Relaxed crystal structures

Cu3PdO6 (P2/m), relaxed in r2SCAN:
{"group": "P2/m", "cell": {"a": 5.831, "b": 3.021, "c": 6.056, "beta": 109.15}, "sites": [["Cu", "1a", 0, 0, 0], ["Cu", "1e", 0.5, 0.5, 0], ["Cu", "1f", 0, 0.5, 0.5], ["Pd", "1g", 0.5, 0, 0.5], ["O", "2m", 0.1262, 0, 0.3334], ["O", "2m", 0.2887, 0, 0.965], ["O", "2n", 0.402, 0.5, 0.662]]}

Cu3PtO6 (Cmmm), relaxed in r2SCAN:
{"group": "Cmmm", "cell": {"a": 7.083, "b": 9.595, "c": 3.021}, "sites": [["Cu", "2a", 0, 0, 0], ["Cu", "4f", 0.25, 0.25, 0.5], ["Pt", "2b", 0.5, 0, 0], ["O", "4j", 0, 0.3618, 0.5], ["O", "8p", 0.1858, 0.1304, 0]]}

NiAu3O6 (Cmmm), relaxed in r2SCAN:
{"group": "Cmmm", "cell": {"a": 8.421, "b": 10.394, "c": 2.96}, "sites": [["Au", "2a", 0, 0, 0], ["Au", "4f", 0.25, 0.25, 0.5], ["Ni", "2b", 0.5, 0, 0], ["O", "4j", 0, 0.3908, 0.5], ["O", "8p", 0.1788, 0.1322, 0]]}

Ag3NiO6 (P2/m), relaxed in r2SCAN:
{"group": "P2/m", "cell": {"a": 6.326, "b": 3.04, "c": 6.349, "beta": 113.63}, "sites": [["Ag", "1a", 0, 0, 0], ["Ag", "1e", 0.5, 0.5, 0], ["Ag", "1f", 0, 0.5, 0.5], ["Ni", "1g", 0.5, 0, 0.5], ["O", "2m", 0.1756, 0, 0.3516], ["O", "2m", 0.2569, 0, 0.8965], ["O", "2n", 0.4669, 0.5, 0.6633]]}

Cu3NiO6 (P2/m), relaxed in r2SCAN:
{"group": "P2/m", "cell": {"a": 5.793, "b": 2.907, "c": 5.949, "beta": 109.79}, "sites": [["Cu", "1a", 0, 0, 0], ["Cu", "1e", 0.5, 0.5, 0], ["Cu", "1f", 0, 0.5, 0.5], ["Ni", "1g", 0.5, 0, 0.5], ["O", "2m", 0.1428, 0, 0.3426], ["O", "2m", 0.2773, 0, 0.9406], ["O", "2n", 0.4346, 0.5, 0.6639]]}

Cu3TiO6 (C2/m), relaxed in r2SCAN:
{"group": "C2/m", "cell": {"a": 11.842, "b": 5.796, "c": 7.226, "beta": 125.08}, "sites": [["Cu", "4g", 0, 0.2413, 0], ["Cu", "4h", 0, 0.2579, 0.5], ["Cu", "4i", 0.2503, 0, 0.0003], ["Ti", "4i", 0.2476, 0, 0.5729], ["O", "4i", 0.1201, 0, 0.6914], ["O", "4i", 0.1308, 0, 0.0832], ["O", "4i", 0.3694, 0, 0.9073], ["O", "4i", 0.3966, 0, 0.2918], ["O", "8j", 0.1275, 0.2539, 0.4106]]}
